Relaxed crystal structures

Fe5Co4Ge (C2/m), relaxed in r2SCAN:
{"group": "C2/m", "cell": {"a": 12.084, "b": 4.011, "c": 4.954, "beta": 105.95}, "sites": [["Fe", "2a", 0, 0, 0], ["Fe", "4i", 0.1989, 0, 0.301], ["Fe", "4i", 0.3996, 0, 0.1043], ["Co", "4i", 0.2033, 0, 0.8045], ["Co", "4i", 0.3976, 0, 0.6031], ["Ge", "2c", 0, 0, 0.5]]}

Fe5Co4Ge (R-3m), relaxed in r2SCAN:
{"group": "R-3m", "cell": {"a": 4.013, "c": 24.629}, "sites": [["Ge", "3a", 0, 0, 0], ["Co", "6c", 0, 0, 0.1007], ["Fe", "6c", 0, 0, 0.1996], ["Co", "6c", 0, 0, 0.299], ["Fe", "6c", 0, 0, 0.4004], ["Fe", "3b", 0, 0, 0.5]]}

FeCoB (Fmmm), relaxed in r2SCAN:
{"group": "Fmmm", "cell": {"a": 4.163, "b": 7.084, "c": 7.185}, "sites": [["Fe", "8h", 0, 0.1645, 0], ["Co", "8i", 0, 0, 0.3334], ["B", "8f", 0.25, 0.25, 0.25]]}

MnFe2Co3 (P4/mmm), relaxed in r2SCAN:
{"group": "P4/mmm", "cell": {"a": 2.841, "c": 8.556}, "sites": [["Mn", "1a", 0, 0, 0], ["Fe", "2g", 0, 0, 0.3335], ["Co", "1d", 0.5, 0.5, 0.5], ["Co", "2h", 0.5, 0.5, 0.1752]]}

Fe5Co6Ge (Immm), relaxed in r2SCAN:
{"group": "Immm", "cell": {"a": 4.028, "b": 5.689, "c": 12.088}, "sites": [["Fe", "2a", 0, 0, 0], ["Fe", "4i", 0, 0, 0.3329], ["Fe", "4j", 0.5, 0, 0.1669], ["Co", "4h", 0, 0.2543, 0.5], ["Co", "8l", 0, 0.2475, 0.1684], ["Ge", "2d", 0.5, 0, 0.5]]}
